Relaxed point defects in SbBiO4 (C2/c)

Each is one defect in a periodic cell, named by the atoms that it adds and removes. Nearby atoms may have rearranged, and its site needn't be the most stable one. Unless it was free, the lattice is the bulk crystal's, which may come from another functional.

One Bi vacancy (Bi9O40Sb10, charge -3), loosely relaxed in r2SCAN+rVV10:
59
Lattice="7.47 2.4522 -5.2816 -6.0058 7.3567 0.0251 4.5416 7.3567 5.2314" pbc="T T T"
Sb 4.487 6.107 -5.257
O 4.632 2.073 -3.479
O 4.712 7.069 -3.504
O 8.023 5.343 -2.906
O 1.939 7.826 -2.857
Sb 3.739 3.669 -2.652
Sb 9.723 6.138 -2.659
Sb 3.742 8.592 -2.644
O 5.543 9.368 -2.474
O 5.527 4.281 -2.433
O -0.467 6.888 -2.417
O 2.732 5.207 -1.78
O 8.754 7.635 -1.747
O 2.742 10.015 -1.696
Bi 6.424 5.964 -1.624
Bi 0.343 8.687 -1.478
Bi 6.372 11.015 -1.338
Bi 0.321 3.5 -1.051
O 3.962 2.729 -0.894
O -2.052 5.204 -0.886
O 4.006 7.647 -0.918
O 4.054 12.492 -0.902
O 1.185 1.824 -0.211
O 1.216 6.991 -0.245
O 7.214 9.356 -0.227
O 1.213 11.81 -0.204
O 7.204 14.209 -0.205
Sb 2.998 6.17 -0.047
Sb -3.03 8.588 0.03
Sb 9.015 8.577 -0.025
Sb 2.999 11.036 -0.013
O 4.781 5.407 0.165
O -1.185 7.895 0.152
O 4.809 10.275 0.189
O 4.795 15.131 0.221
O -1.265 2.898 0.252
O 2.005 4.695 0.875
O -3.873 6.982 0.859
O 1.993 9.588 0.919
O 7.959 11.993 0.855
O 1.991 14.449 0.878
Bi -0.363 6.227 1.213
Bi 5.674 8.621 1.319
Bi -0.421 11.142 1.305
Bi 5.655 13.446 1.361
O 3.266 7.14 1.681
O -2.68 9.588 1.741
O 3.266 12.031 1.704
O 0.466 7.829 2.406
O 6.471 10.296 2.403
O 0.446 12.756 2.459
Sb 2.271 8.585 2.624
Sb 2.258 13.499 2.608
O 4.056 9.356 2.806
O -1.968 11.856 2.864
O 1.225 10.04 3.521
O 1.286 14.99 3.495
Bi -1.105 13.511 4.101
O 2.537 7.55 4.299

One Bi vacancy (Bi9O40Sb10, charge -2, atomic moments summing to 0.9 μB), loosely relaxed in r2SCAN+rVV10:
59
Lattice="7.47 2.4522 -5.2816 -6.0058 7.3567 0.0251 4.5416 7.3567 5.2314" pbc="T T T"
Sb 4.466 6.111 -5.256
O 4.62 2.076 -3.484
O 4.716 7.058 -3.5
O 8.004 5.385 -2.933
O 1.945 7.824 -2.857
Sb 3.718 3.658 -2.655
Sb 3.745 8.596 -2.649
O 5.521 4.278 -2.472
O 5.547 9.363 -2.481
O -0.467 6.889 -2.412
O 2.729 5.2 -1.775
O 8.732 7.613 -1.755
O 2.745 10.024 -1.701
Bi 6.368 5.941 -1.6
Bi 0.355 8.685 -1.477
Bi 6.37 11.009 -1.337
Bi 0.341 3.483 -1.069
O 3.958 2.739 -0.893
O -2.03 5.181 -0.88
O 4.035 7.641 -0.926
O 4.039 12.497 -0.916
O 1.19 1.837 -0.159
O 1.227 6.994 -0.245
O 7.2 9.341 -0.229
O 1.21 11.811 -0.219
O 7.197 14.218 -0.202
Sb 3.003 6.174 -0.05
Sb -3.011 8.587 0.033
Sb 9.003 8.569 -0.027
Sb 3.002 11.038 -0.009
O 4.803 5.412 0.145
O -1.171 7.903 0.156
O 4.805 10.273 0.19
O 4.785 15.13 0.213
O -1.26 2.899 0.268
O 2.016 4.692 0.872
O -3.868 6.985 0.855
O 1.986 9.597 0.921
O 7.956 11.986 0.854
O 1.981 14.445 0.88
Bi -0.356 6.234 1.211
Bi 5.66 8.61 1.311
Bi -0.398 11.141 1.321
Bi 5.644 13.452 1.354
O 3.279 7.146 1.675
O -2.684 9.588 1.748
O 3.27 12.034 1.703
O 0.467 7.827 2.41
O 6.445 10.289 2.422
O 0.453 12.758 2.466
Sb 2.286 3.703 2.621
Sb 2.266 8.584 2.619
Sb 2.262 13.498 2.616
O 4.056 9.346 2.822
O -1.951 11.877 2.853
O 1.233 10.042 3.526
O 1.286 14.989 3.507
Bi -1.101 13.526 4.11
O 2.527 7.545 4.296

One Sb vacancy (Bi10O40Sb9, charge -5), loosely relaxed in r2SCAN+rVV10:
59
Lattice="7.47 2.4522 -5.2816 -6.0058 7.3567 0.0251 4.5416 7.3567 5.2314" pbc="T T T"
Sb 4.489 6.086 -5.256
O 3.147 9.388 -4.364
Bi 7.427 3.655 -3.994
O 4.719 7.108 -3.562
O 4.708 2.153 -3.524
O 8.054 5.39 -2.84
O 1.895 7.668 -2.707
Sb 3.638 8.555 -2.698
Sb 3.831 3.708 -2.593
O 5.575 4.593 -2.582
O -0.585 6.872 -2.45
O 5.461 9.327 -2.479
O 8.787 7.642 -1.785
O 2.762 10.11 -1.766
O 2.75 5.155 -1.729
Bi 6.431 6.109 -1.376
Bi 6.242 11.028 -1.433
Bi 0.042 8.607 -1.296
Bi 0.483 3.564 -1.187
O 3.991 7.629 -0.96
O -2.114 5.196 -0.886
O -1.684 10.231 -0.902
O 3.975 12.589 -0.789
O 1.182 11.771 -0.259
O 1.223 1.936 -0.202
O 1.192 6.883 -0.211
O 7.231 9.338 -0.238
O 7.202 14.145 -0.232
Sb 9.036 8.587 -0.058
Sb 2.98 6.176 -0.034
Sb 2.975 11.031 -0.001
O -1.192 2.927 0.203
O 4.809 5.472 0.172
O -1.223 7.875 0.194
O 4.781 10.281 0.179
O 4.823 15.204 0.225
O 2.03 14.385 0.755
O 2.112 4.615 0.877
O 1.98 9.552 0.888
O 8.021 11.989 0.9
Bi -0.483 6.247 1.18
Bi -0.687 10.962 1.198
Bi 5.58 13.509 1.317
Bi 5.768 8.589 1.374
O 3.27 7.155 1.674
O 3.224 11.977 1.726
O -2.522 9.626 2.038
O 0.466 7.807 2.433
O 6.55 10.292 2.421
O 0.462 12.53 2.412
Sb 2.271 8.583 2.611
Sb 2.167 13.449 2.555
Sb -3.633 11.074 2.692
O 4.076 9.359 2.79
O -1.927 11.994 2.835
O 1.057 14.897 3.209
O 1.273 10.011 3.548
Bi -0.779 13.56 4.051
O 2.563 7.614 4.334

One Sb vacancy (Bi10O40Sb9, charge -4, atomic moments summing to 0.9 μB), loosely relaxed in r2SCAN+rVV10:
59
Lattice="7.47 2.4522 -5.2816 -6.0058 7.3567 0.0251 4.5416 7.3567 5.2314" pbc="T T T"
Sb 4.491 6.08 -5.253
O 3.141 9.387 -4.371
Bi 7.392 3.656 -3.986
O 4.723 7.109 -3.562
O 4.708 2.151 -3.515
O 8.047 5.388 -2.844
O 1.896 7.668 -2.711
Sb 3.639 8.551 -2.696
Sb 3.83 3.711 -2.594
O 5.574 4.594 -2.579
O 5.452 9.349 -2.491
O -0.577 6.874 -2.447
O 8.774 7.648 -1.775
O 2.761 10.112 -1.775
O 2.746 5.154 -1.729
Bi 6.424 6.12 -1.379
Bi 6.281 11.012 -1.414
Bi 0.078 8.606 -1.304
Bi 0.496 3.559 -1.183
O 3.994 7.637 -0.954
O -2.11 5.188 -0.888
O -1.678 10.231 -0.895
O 3.981 12.579 -0.811
O 1.185 11.779 -0.258
O 1.236 1.93 -0.181
O 1.188 6.887 -0.212
O 7.222 9.336 -0.236
O 7.202 14.141 -0.228
Sb 2.978 6.181 -0.038
Sb 9.033 8.59 -0.048
Sb 2.977 11.028 -0.011
O -1.188 2.923 0.203
O 4.809 5.477 0.169
O -1.236 7.881 0.173
O 4.79 10.283 0.177
O 4.82 15.195 0.224
O 2.023 14.396 0.777
O 2.108 4.622 0.88
O 1.985 9.552 0.885
O 8.017 11.981 0.894
Bi -0.497 6.252 1.175
Bi -0.64 10.989 1.164
Bi 5.588 13.497 1.321
Bi 5.73 8.606 1.356
O 3.271 7.146 1.681
O 3.237 11.971 1.716
O -2.503 9.655 2.003
O 0.462 7.811 2.428
O 6.558 10.27 2.432
O 0.455 12.569 2.401
Sb 2.271 8.583 2.611
Sb 2.192 13.433 2.555
Sb -3.658 11.09 2.692
O 4.08 9.356 2.795
O -1.921 11.953 2.847
O 1.039 14.87 3.245
O 1.27 10.019 3.541
Bi -0.825 13.534 4.083
O 2.556 7.614 4.337

One interstitial O atom (Bi10O41Sb10, charge -2), loosely relaxed in r2SCAN+rVV10:
61
Lattice="7.47 2.4522 -5.2816 -6.0058 7.3567 0.0251 4.5416 7.3567 5.2314" pbc="T T T"
O 3.509 9.556 -4.323
Bi 7.041 3.564 -3.945
O 4.766 2.285 -3.651
O 4.746 7.081 -3.55
O 7.932 5.319 -2.941
O 1.97 7.816 -2.847
Sb 3.754 3.701 -2.621
Sb 3.766 8.578 -2.641
O 5.533 4.468 -2.44
O -0.465 6.923 -2.426
O 5.598 9.241 -2.406
O 2.738 5.15 -1.658
O 2.755 10.051 -1.725
O 8.647 7.392 -1.635
Bi 6.445 6.159 -1.4
Bi 6.307 11.034 -1.431
Bi 0.313 8.614 -1.335
Bi 0.485 3.482 -1.085
O -1.807 9.914 -1.036
O 4.015 12.512 -0.971
O -1.971 5.095 -0.898
O 4.048 7.622 -0.935
O 0.883 1.412 -0.494
O 1.235 7.004 -0.248
O 7.212 9.364 -0.231
O 1.223 11.853 -0.241
O 7.209 14.261 -0.238
Sb 8.98 8.555 -0.076
Sb 3.02 6.213 0.011
Sb 3.016 11.079 -0.029
Sb 8.994 13.472 -0.031
Sb -3.052 8.661 0.057
O -1.289 2.773 0.224
O 4.802 5.401 0.177
O -1.215 7.835 0.163
O 4.807 10.297 0.159
O 4.805 15.201 0.187
O 2.259 3.161 0.384
O 1.938 9.653 0.887
O 7.942 12.059 0.925
O 1.963 14.52 0.973
Bi -0.311 6.182 1.242
O 1.914 5.255 1.323
Bi 5.627 8.658 1.305
Bi -0.35 11.084 1.266
Bi 5.636 13.519 1.295
O 3.437 7.33 1.625
O 3.3 12.102 1.652
O -2.513 9.303 1.993
Sb 2.295 3.597 2.445
O 0.5 7.827 2.383
O 0.505 12.687 2.426
O 6.512 10.258 2.494
Sb 2.282 8.638 2.589
Sb 2.286 13.49 2.645
O 3.993 9.55 2.691
O -1.941 11.771 2.773
O 1.219 10.037 3.54
O 1.285 14.909 3.583
Bi -1.097 13.476 3.907
O 2.562 7.521 4.225

One interstitial O atom (Bi10O41Sb10, charge -1, atomic moments summing to 0.9 μB), loosely relaxed in r2SCAN+rVV10:
61
Lattice="7.47 2.4522 -5.2816 -6.0058 7.3567 0.0251 4.5416 7.3567 5.2314" pbc="T T T"
Sb 4.471 6.134 -5.258
O 3.485 9.614 -4.315
Bi 7.073 3.643 -3.957
O 4.777 2.265 -3.585
O 4.765 7.128 -3.552
O 7.965 5.328 -2.837
O 1.978 7.823 -2.818
Sb 3.757 3.705 -2.614
Sb 3.765 8.599 -2.632
O 5.531 4.497 -2.445
O -0.44 6.906 -2.417
O 5.577 9.316 -2.436
O 2.729 5.146 -1.675
O 8.722 7.511 -1.676
O 2.757 10.059 -1.714
Bi 6.352 11.028 -1.379
Bi 0.36 3.565 -1.293
Bi 6.444 6.132 -1.341
Bi 0.349 8.593 -1.303
O -1.969 5.134 -0.89
O 4.054 7.627 -0.918
O -1.849 10.002 -0.944
O 4.038 12.504 -0.905
O 0.802 1.344 -0.647
O 1.238 6.956 -0.202
O 7.227 9.365 -0.221
O 1.23 11.828 -0.199
O 7.236 14.289 -0.212
Sb 3.035 6.189 -0.001
Sb -3.036 8.637 0.003
Sb 9.016 8.59 -0.044
Sb 3.017 11.04 0.001
O -1.226 2.872 0.227
O 1.838 2.911 0.224
O 4.813 5.383 0.184
O -1.214 7.826 0.186
O 4.82 10.272 0.153
O 4.833 15.232 0.208
O 1.926 9.592 0.868
O 7.983 12.051 0.908
O 2.014 14.495 0.929
O 1.995 4.961 1.135
Bi -0.353 6.159 1.263
Bi 5.65 8.629 1.291
Bi -0.355 11.078 1.322
Bi 5.66 13.537 1.294
O 3.367 7.211 1.683
O 3.307 12.053 1.69
O -2.551 9.496 1.857
O 0.484 7.803 2.411
O 6.517 10.256 2.44
O 0.512 12.724 2.433
Sb 2.258 8.603 2.586
O 3.968 9.51 2.601
Sb -3.702 10.993 2.624
Sb 2.306 13.491 2.627
O -1.915 11.793 2.849
O 1.246 10.051 3.536
O 1.334 14.954 3.529
Bi -1.076 13.497 3.927
O 2.559 7.594 4.289

One interstitial Bi atom (Bi11O40Sb10, charge +5), loosely relaxed in r2SCAN+rVV10:
61
Lattice="7.47 2.4522 -5.2816 -6.0058 7.3567 0.0251 4.5416 7.3567 5.2314" pbc="T T T"
Sb 4.434 6.171 -5.266
O 3.359 9.664 -4.272
Bi 7.185 3.93 -4.082
O 4.767 7.185 -3.561
O 2.047 7.645 -2.914
O 7.967 5.311 -2.74
Bi 0.208 8.736 -2.714
Sb 3.672 3.744 -2.555
Sb 3.734 8.594 -2.563
O 5.526 4.355 -2.467
O -0.493 6.833 -2.364
O 5.537 9.329 -2.43
O 8.654 7.637 -1.847
O 2.669 5.187 -1.674
O 2.654 9.975 -1.626
Bi 0.368 3.797 -1.391
Bi 6.334 11.021 -1.394
Bi 6.321 5.987 -1.219
O -2.068 5.22 -0.86
O 4.036 7.573 -0.869
O -1.923 9.963 -0.925
O 4.011 12.623 -0.88
O 9.984 10.019 -0.831
O 7.151 9.365 -0.31
O 7.153 14.228 -0.286
O 1.251 2.169 -0.158
O 1.167 6.853 -0.205
Sb 8.868 8.519 -0.137
O 1.134 11.633 -0.117
Sb -3.033 8.616 0.032
Sb 3.027 11.134 -0.014
Sb 2.974 6.153 0.066
O -1.183 3.093 0.225
O 4.721 5.27 0.196
Bi 0.502 8.767 0.15
O 4.825 10.4 0.187
O -1.339 7.663 0.307
O 4.711 15.274 0.461
O 1.947 4.662 0.904
O 7.944 12.111 0.942
O 1.924 14.416 0.856
O 2.296 9.528 1.017
Bi 5.77 13.275 1.172
Bi 5.591 8.661 1.282
Bi -0.557 5.883 1.379
O 8.969 9.517 1.631
Bi -0.525 11.222 1.584
O -2.652 9.643 1.748
O 3.316 7.107 1.795
O 3.214 12.015 1.766
O 0.529 7.929 2.202
O 6.436 10.362 2.392
O 0.371 12.885 2.482
Sb 2.251 3.716 2.609
Sb 2.225 13.525 2.633
Sb 2.37 8.562 2.789
O 4.144 9.308 2.966
O -2.028 11.947 2.954
O 1.276 10.035 3.566
O 1.184 14.985 3.561
Bi -1.05 13.612 4.064

One interstitial Bi atom (Bi11O40Sb10, charge +3), loosely relaxed in r2SCAN+rVV10:
61
Lattice="7.47 2.4522 -5.2816 -6.0058 7.3567 0.0251 4.5416 7.3567 5.2314" pbc="T T T"
Sb 4.469 6.108 -5.237
O 3.458 9.515 -4.327
Bi 6.91 3.385 -3.911
O 4.793 2.255 -3.573
O 4.816 7.113 -3.498
O 8.027 5.429 -3.054
O 1.976 7.732 -2.724
Sb 3.733 3.641 -2.572
Sb 3.737 8.567 -2.63
O -0.477 6.792 -2.45
Sb 3.866 13.433 -2.479
O 5.535 4.377 -2.419
O 5.456 9.452 -2.305
O 2.675 10.035 -1.796
O 8.793 7.548 -1.709
O 2.687 5.044 -1.631
Bi 6.347 6.067 -1.404
Bi 0.341 8.394 -1.205
Bi 6.433 11.114 -1.205
O -1.905 5.02 -0.911
O 4.024 7.66 -0.87
O 9.97 10.07 -0.931
O -1.965 9.983 -0.847
O 3.968 12.441 -0.816
O 7.177 9.278 -0.297
O 1.136 11.744 -0.317
O 1.182 1.872 -0.193
O 7.321 14.425 -0.18
O 1.178 6.738 -0.089
Sb 2.874 10.944 -0.101
Sb 3.044 6.17 0.01
Sb 9.001 8.587 -0.036
Sb -3.017 8.558 0.095
Bi 0.513 3.816 0.151
O 4.852 5.448 0.188
O -1.252 7.713 0.237
O 4.854 15.359 0.224
O -1.349 2.672 0.335
O 4.729 10.332 0.441
O 1.935 9.478 0.863
O 7.91 12.058 0.944
O 2.374 4.571 1.035
O 1.956 14.536 0.972
Bi 5.752 13.701 1.137
Bi 5.786 8.348 1.194
Bi -0.387 11.071 1.314
Bi -0.494 6.286 1.591
O 2.931 11.933 1.634
O 3.254 7.072 1.769
O -2.662 9.511 1.827
O 6.631 10.015 2.311
O 0.44 12.785 2.399
O 0.4 7.949 2.5
Bi 4.78 11.188 2.528
Sb 2.257 8.589 2.635
Sb 2.235 13.492 2.695
O 4.064 9.259 2.858
O -1.817 11.689 3.049
O 1.206 10.054 3.558
O 1.229 14.913 3.606
Bi -1.066 13.571 3.871

One interstitial Bi atom (Bi11O40Sb10, charge +4, atomic moments summing to 0.9 μB), loosely relaxed in r2SCAN+rVV10:
61
Lattice="7.47 2.4522 -5.2816 -6.0058 7.3567 0.0251 4.5416 7.3567 5.2314" pbc="T T T"
Sb 4.463 6.116 -5.243
O 3.449 9.518 -4.339
Bi 6.918 3.381 -3.904
O 4.788 2.248 -3.563
O 4.827 7.126 -3.513
O 8.024 5.434 -3.066
O 1.981 7.726 -2.717
Sb 3.744 3.648 -2.564
Sb 3.74 8.571 -2.638
Sb 3.859 13.429 -2.47
O 5.548 4.381 -2.423
O -0.467 6.776 -2.444
O 5.462 9.45 -2.315
O 2.675 10.039 -1.808
O 8.783 7.548 -1.71
O 2.679 5.041 -1.629
Bi 6.349 6.071 -1.394
Bi 0.34 8.395 -1.199
Bi 6.437 11.114 -1.213
O -1.903 5.019 -0.917
O 4.032 7.667 -0.873
O 9.968 10.079 -0.916
O -1.961 9.987 -0.843
O 3.98 12.437 -0.808
O 7.176 9.282 -0.286
O 1.151 11.757 -0.298
O 1.184 1.883 -0.197
O 7.301 14.41 -0.18
O 1.168 6.718 -0.099
Sb 2.879 10.935 -0.106
Sb 3.045 6.181 -0.001
Sb 9 8.585 -0.033
Sb -3.012 8.56 0.095
Bi 0.521 3.808 0.151
O 4.846 5.446 0.188
O -1.255 7.7 0.232
O 4.851 15.341 0.218
O -1.333 2.692 0.323
O 4.731 10.331 0.454
O 1.94 9.474 0.862
O 2.34 4.578 1.028
O 7.918 12.066 0.952
O 1.959 14.529 0.972
Bi 5.789 8.341 1.186
Bi 5.75 13.699 1.156
Bi -0.388 11.069 1.314
Bi -0.496 6.278 1.586
O 2.957 11.929 1.648
O 3.247 7.07 1.77
O -2.667 9.516 1.826
O 6.616 10.041 2.319
O 0.446 12.78 2.408
O 0.397 7.94 2.495
Bi 4.77 11.17 2.527
Sb 2.251 8.582 2.637
Sb 2.232 13.504 2.701
O 4.066 9.253 2.864
O -1.83 11.703 3.024
O 1.206 10.047 3.56
O 1.228 14.935 3.595
Bi -1.071 13.569 3.868

One interstitial Bi atom (Bi11O40Sb10, charge +2, atomic moments summing to 0.9 μB), loosely relaxed in r2SCAN+rVV10:
61
Lattice="7.47 2.4522 -5.2816 -6.0058 7.3567 0.0251 4.5416 7.3567 5.2314" pbc="T T T"
Sb 4.466 6.113 -5.238
O 3.445 9.526 -4.305
Bi 7.025 3.42 -3.863
O 4.804 2.252 -3.576
O 4.813 7.113 -3.495
O 8.018 5.345 -2.939
O 1.968 7.719 -2.726
Sb 3.76 3.629 -2.586
Sb 3.724 8.557 -2.619
O -0.471 6.777 -2.454
Sb 3.845 13.422 -2.499
O 5.55 4.38 -2.405
O 5.417 9.471 -2.289
O 2.659 10.023 -1.771
O 2.714 5.045 -1.66
O 8.794 7.554 -1.723
Bi 6.386 6.054 -1.374
Bi 0.331 8.376 -1.198
Bi 6.396 11.12 -1.194
O -1.911 5.046 -0.887
O 4.001 7.633 -0.868
O -1.957 9.976 -0.849
O 3.969 12.451 -0.804
O 7.174 9.284 -0.317
O 1.144 11.736 -0.276
O 7.34 14.458 -0.209
O 1.163 1.901 -0.122
O 1.167 6.701 -0.094
Sb 2.892 10.942 -0.069
Sb 3.038 6.127 0.015
Sb 8.996 8.608 -0.039
Bi 0.392 3.896 0.136
Sb -3.03 8.567 0.096
O 4.849 5.427 0.196
O -1.267 7.703 0.246
O 4.854 15.404 0.2
O -1.373 2.626 0.307
O 4.74 10.264 0.339
O 1.936 9.458 0.847
O 7.907 12.059 0.935
O 2.381 4.512 0.994
O 1.986 14.523 0.956
Bi 5.735 13.716 1.077
Bi 5.696 8.369 1.159
Bi -0.384 11.066 1.332
Bi -0.482 6.308 1.654
O 2.926 11.883 1.686
O 3.237 7.064 1.76
O -2.653 9.498 1.841
O 6.661 9.973 2.323
O 0.432 12.796 2.385
O 0.401 8.011 2.499
Bi 4.907 11.272 2.54
Sb 2.273 8.621 2.634
Sb 2.236 13.482 2.68
O 4.104 9.282 2.762
O -1.837 11.696 3.051
O 1.228 10.096 3.541
O 1.226 14.896 3.622
Bi -1.08 13.599 3.84
O 2.495 7.626 4.32

One interstitial Sb atom (Bi10O40Sb11, charge +5), loosely relaxed in r2SCAN+rVV10:
61
Lattice="7.47 2.4522 -5.2816 -6.0058 7.3567 0.0251 4.5416 7.3567 5.2314" pbc="T T T"
O 3.275 9.509 -4.367
Bi 7.069 3.822 -4.073
O 4.826 2.143 -3.573
O 4.796 7.17 -3.546
Sb 3.766 3.634 -2.917
O 7.963 5.338 -2.757
O 2.03 7.612 -2.711
Sb 3.73 8.567 -2.635
O 5.429 9.526 -2.563
O 5.504 4.441 -2.548
O -0.472 6.833 -2.503
Sb 3.697 13.505 -2.364
O 8.636 7.635 -1.726
O 2.662 9.965 -1.727
Bi -0.001 3.875 -1.638
O 2.695 4.956 -1.513
Bi 0.366 8.527 -1.428
Bi 6.402 5.964 -1.247
Bi 6.343 10.987 -1.227
O 4.057 2.543 -1.133
O -2 5.239 -0.941
O 4.185 7.63 -0.899
O 9.999 10.1 -0.86
O 3.994 12.405 -0.811
O 1.535 2.269 -0.28
O 1.171 6.916 -0.171
O 7.216 9.357 -0.157
O 7.232 14.336 -0.242
O 1.161 11.636 -0.136
Sb 2.983 3.663 -0.018
Sb -2.994 3.8 0.006
Sb 3.004 6.466 0.043
Sb -3.012 8.217 -0.027
Sb 9.002 8.575 -0.037
Sb 2.981 10.887 -0.002
O -1.169 3.063 0.139
O 4.785 15.155 0.116
O -1.178 7.775 0.183
O 4.772 10.173 0.199
O 4.449 5.043 0.27
O 8.005 12.091 0.762
O 1.998 14.409 0.816
O 1.986 9.45 0.94
O 1.928 4.787 1.114
Bi 5.658 13.519 1.175
Bi -0.371 6.164 1.436
Bi 5.704 8.595 1.368
O -2.708 9.745 1.518
Bi -0.035 10.835 1.629
O 3.312 7.112 1.826
O 3.203 11.875 1.759
O 6.477 10.378 2.306
O 0.444 12.755 2.349
O 0.462 7.853 2.513
Sb 2.258 13.482 2.521
Sb 2.267 8.574 2.713
O 4.079 9.305 2.881
O -1.945 11.673 2.945
O 1.214 14.931 3.421
O 1.321 10.177 3.476
Bi -1.174 13.463 3.869

One interstitial Sb atom (Bi10O40Sb11, charge +3), loosely relaxed in r2SCAN+rVV10:
61
Lattice="7.47 2.4522 -5.2816 -6.0058 7.3567 0.0251 4.5416 7.3567 5.2314" pbc="T T T"
Sb 4.479 6.156 -5.25
O 3.461 9.559 -4.336
Bi 6.806 3.328 -3.952
O 4.767 2.276 -3.576
O 4.815 7.147 -3.512
O 8.039 5.467 -3.08
O 1.971 7.793 -2.752
Sb 3.715 3.687 -2.575
Sb 3.743 8.608 -2.632
O -0.483 6.846 -2.454
Sb 3.877 13.473 -2.477
O 5.539 4.389 -2.431
O 5.478 9.458 -2.325
O 2.695 10.07 -1.778
O 2.696 5.124 -1.671
O 8.79 7.588 -1.735
Bi 6.318 6.088 -1.374
Bi 0.355 8.448 -1.216
Bi 6.429 11.121 -1.225
O -1.93 5.083 -0.926
O 4.028 7.67 -0.878
O 9.975 10.111 -0.904
O -1.977 10.033 -0.849
O 3.967 12.497 -0.813
O 7.177 9.326 -0.276
O 1.151 11.771 -0.308
O 1.19 1.951 -0.181
O 7.312 14.442 -0.201
O 1.185 6.807 -0.099
Sb 8.983 8.598 -0.05
Sb 2.904 10.98 -0.077
Sb 3.026 6.187 -0.001
Sb -3.008 8.596 0.092
O 4.824 5.433 0.174
O -1.239 7.769 0.227
O 4.843 15.382 0.218
O -1.301 2.73 0.343
Sb 0.518 3.704 0.296
O 4.749 10.391 0.44
O 7.955 7.196 0.92
O 1.944 9.513 0.869
O 7.944 12.09 0.927
O 2.29 4.567 0.994
Bi 5.752 13.718 1.136
Bi 5.706 8.47 1.201
Bi -0.359 11.087 1.317
Bi -0.478 6.285 1.519
O 2.945 11.978 1.651
O 3.252 7.083 1.768
O -2.661 9.551 1.824
O 6.595 10.1 2.339
O 0.435 12.821 2.388
O 0.423 7.937 2.502
Sb 2.26 8.61 2.632
Bi 4.759 11.298 2.713
Sb 2.225 13.55 2.672
O 4.063 9.306 2.844
O -1.821 11.75 3.006
O 1.23 10.082 3.557
O 1.216 14.967 3.6
Bi -1.045 13.602 3.863

One interstitial Sb atom (Bi10O40Sb11, charge +4, atomic moments summing to 0.8 μB), loosely relaxed in r2SCAN+rVV10:
61
Lattice="7.47 2.4522 -5.2816 -6.0058 7.3567 0.0251 4.5416 7.3567 5.2314" pbc="T T T"
O 3.439 9.583 -4.351
Bi 6.79 3.303 -3.962
O 4.767 2.267 -3.572
O 4.82 7.17 -3.533
O 8.041 5.445 -3.057
O 1.968 7.809 -2.756
Sb 3.721 3.695 -2.575
Sb 3.74 8.622 -2.645
Sb 3.878 13.465 -2.457
O 5.553 4.389 -2.446
O -0.475 6.847 -2.443
O 5.483 9.464 -2.343
O 2.703 10.084 -1.783
O 2.689 5.128 -1.68
O 8.782 7.585 -1.746
Bi 6.315 6.081 -1.356
Bi 0.357 8.455 -1.207
Bi 6.444 11.118 -1.213
O -1.918 5.088 -0.922
O 4.033 7.683 -0.888
O -1.971 10.039 -0.854
O 9.97 10.116 -0.888
O 3.989 12.493 -0.796
O 7.176 9.315 -0.275
O 1.168 11.784 -0.278
O 1.197 2 -0.219
O 7.284 14.424 -0.203
O 1.168 6.787 -0.11
Sb 8.981 8.586 -0.052
Sb 2.915 10.974 -0.073
Sb -3.004 3.721 0.02
Sb 3.024 6.204 -0.023
Sb -3.007 8.608 0.083
O 4.809 5.423 0.172
O -1.244 7.767 0.226
O 4.839 15.361 0.211
O -1.272 2.774 0.321
Sb 0.518 3.69 0.363
O 4.754 10.399 0.481
O 7.961 7.18 0.918
O 1.951 9.509 0.872
O 7.971 12.088 0.918
O 2.232 4.57 0.975
Bi 5.712 8.459 1.199
Bi 5.741 13.711 1.167
Bi -0.354 11.081 1.321
Bi -0.492 6.29 1.512
O 2.997 11.978 1.671
O 3.236 7.065 1.762
O -2.67 9.562 1.815
O 6.585 10.13 2.322
O 0.451 12.809 2.402
O 0.417 7.922 2.501
Sb 2.256 8.592 2.629
Bi 4.741 11.244 2.745
Sb 2.231 13.563 2.681
O 4.067 9.268 2.848
O -1.835 11.771 2.966
O 1.239 10.074 3.554
O 1.216 14.989 3.588
Bi -1.049 13.596 3.861

One interstitial Sb atom (Bi10O40Sb11, charge +2, atomic moments summing to 0.8 μB), loosely relaxed in r2SCAN+rVV10:
61
Lattice="7.47 2.4522 -5.2816 -6.0058 7.3567 0.0251 4.5416 7.3567 5.2314" pbc="T T T"
O 3.448 9.563 -4.321
Bi 6.907 3.351 -3.901
O 4.781 2.279 -3.581
O 4.81 7.145 -3.504
O 8.032 5.38 -2.996
O 1.962 7.775 -2.758
Sb 3.737 3.678 -2.591
Sb 3.727 8.6 -2.622
O -0.478 6.837 -2.46
Sb 3.86 13.458 -2.496
O 5.554 4.389 -2.415
O 5.433 9.479 -2.306
O 2.666 10.064 -1.764
O 2.716 5.116 -1.683
O 8.792 7.59 -1.748
Bi 6.357 6.084 -1.361
Bi 0.349 8.431 -1.21
Bi 6.399 11.12 -1.221
O -1.931 5.112 -0.899
O 4 7.655 -0.875
O -1.976 10.03 -0.853
O 3.962 12.51 -0.802
O 7.181 9.33 -0.292
O 1.159 11.772 -0.278
O 7.327 14.467 -0.224
O 1.159 1.958 -0.115
O 1.174 6.771 -0.106
Sb 8.986 8.62 -0.057
Sb -2.992 3.713 0.029
Sb 3.023 6.156 0.008
Sb 2.916 10.98 -0.05
Sb -3.027 8.607 0.09
O 4.829 5.426 0.178
O -1.258 7.769 0.223
O 4.844 15.416 0.201
O -1.329 2.681 0.316
Sb 0.419 3.759 0.314
O 4.759 10.333 0.324
O 7.99 7.185 0.906
O 1.944 9.495 0.851
O 7.943 12.097 0.923
O 2.317 4.521 0.966
Bi 5.73 13.708 1.084
Bi 5.645 8.489 1.181
Bi -0.358 11.087 1.33
Bi -0.481 6.306 1.564
O 2.934 11.931 1.695
O 3.243 7.082 1.762
O -2.65 9.535 1.836
O 6.618 10.071 2.349
O 0.428 12.833 2.376
O 0.431 7.991 2.5
Sb 2.275 8.642 2.634
Sb 2.229 13.536 2.662
O 4.091 9.337 2.761
Bi 4.871 11.375 2.754
O -1.836 11.751 3.009
O 1.251 10.124 3.54
O 1.213 14.954 3.607
Bi -1.057 13.619 3.843
O 2.51 7.669 4.352
